Relaxed surfaces of Ca7C3N6F8 (R-3m)

Miller indices refer to the conventional cell with roughly a = 3.8 Å, c = 82.2 Å. A slab's termination, or an adsorbate's site, needn't be the most stable one. Unless it was free, the lattice is the bulk crystal's, which may come from another functional.

A (0001) slab (3 C, 7 Ca, 8 F and 6 N atoms), relaxed in r2SCAN with the first 15 atoms held:
24
Lattice="3.7643 0 0 -1.8822 3.26 0 0 0 40.9369" pbc="T T F"
N 0 0 12.755
C 0 0 13.983
N 0 0 15.211
Ca 0 2.173 16.415
F 1.882 1.087 17.256
F 0 2.173 18.799
Ca 1.882 1.087 19.639
N 0 0 20.843
C 0 0 22.071
N 0 0 23.299
Ca 0 2.173 24.503
F 1.882 1.087 25.343
F 0 2.173 26.886
Ca 1.882 1.087 27.727
N 0 0 28.93
F 0 0 7.504
Ca 0 2.173 8.344
F 1.882 1.087 9.173
F 0 2.173 10.712
Ca 1.882 1.087 11.551
C 0 0 30.159
N 0 0 31.387
Ca 0 2.173 32.596
F 1.882 1.087 33.454

A (1 0 -1 10) slab (12 C, 28 Ca, 32 F and 24 N atoms), relaxed in r2SCAN:
96
Lattice="3.7643 0 0 0 29.5448 0 0 0 25.8659" pbc="T T F"
F 0 1.914 7.414
F 1.882 10.654 7.565
F 0 19.405 7.655
F 1.882 28.151 7.662
Ca 1.882 3.07 8.161
N 0 7.067 8.189
C 0 5.856 8.347
Ca 0 11.83 8.292
N 1.882 15.819 8.288
Ca 1.882 20.582 8.381
N 0 24.568 8.355
Ca 0 29.32 8.385
N 0 4.63 8.535
C 1.882 14.611 8.459
C 0 23.361 8.537
Ca 1.882 8.539 8.598
N 1.882 13.386 8.657
Ca 0 17.291 8.691
N 0 22.138 8.746
Ca 1.882 26.045 8.748
F 1.882 0.949 9.099
F 0 9.752 9.264
F 1.882 18.507 9.356
F 0 27.254 9.409
F 1.882 3.263 10.431
F 0 12.024 10.57
F 1.882 20.78 10.66
F 0 29.511 10.739
Ca 0 4.483 11.087
N 1.882 8.36 11.066
Ca 1.882 13.229 11.208
N 0 17.116 11.159
N 1.882 25.868 11.221
C 1.882 7.165 11.346
Ca 0 21.986 11.295
Ca 1.882 1.125 11.436
C 0 15.923 11.442
C 1.882 24.678 11.517
N 1.882 5.971 11.628
Ca 0 9.868 11.575
N 0 14.729 11.727
Ca 1.882 18.625 11.664
Ca 0 27.369 11.736
N 1.882 23.488 11.816
F 0 2.32 12.092
F 1.882 11.069 12.214
F 0 19.827 12.303
F 1.882 28.552 12.422
F 0 4.59 13.444
F 1.882 13.315 13.563
F 0 22.073 13.652
F 1.882 1.277 13.774
N 0 9.654 14.05
Ca 1.882 5.773 14.13
N 1.882 18.413 14.139
Ca 0 14.517 14.201
N 0 27.171 14.238
C 0 8.464 14.349
Ca 1.882 23.274 14.291
Ca 0 2.472 14.43
C 1.882 17.219 14.424
C 0 25.977 14.52
N 0 7.274 14.645
Ca 1.882 11.156 14.571
N 1.882 16.025 14.707
Ca 0 19.913 14.658
N 0 24.782 14.8
Ca 1.882 28.659 14.779
F 1.882 3.631 15.127
F 0 12.362 15.206
F 1.882 21.118 15.296
F 0 0.334 15.435
F 1.882 5.888 16.457
F 0 14.635 16.51
F 1.882 23.39 16.602
F 0 2.648 16.767
Ca 0 7.097 17.118
N 1.882 11.004 17.12
Ca 1.882 15.851 17.175
N 0 19.756 17.209
C 1.882 9.781 17.329
Ca 0 24.603 17.268
N 1.882 28.512 17.331
C 0 18.531 17.407
Ca 1.882 3.821 17.48
N 1.882 8.574 17.511
Ca 0 12.56 17.485
C 1.882 27.286 17.519
N 0 17.323 17.578
Ca 1.882 21.312 17.574
Ca 0 0.527 17.705
N 1.882 26.075 17.677
F 0 4.991 18.204
F 1.882 13.737 18.211
F 0 22.488 18.301
F 1.882 1.683 18.452
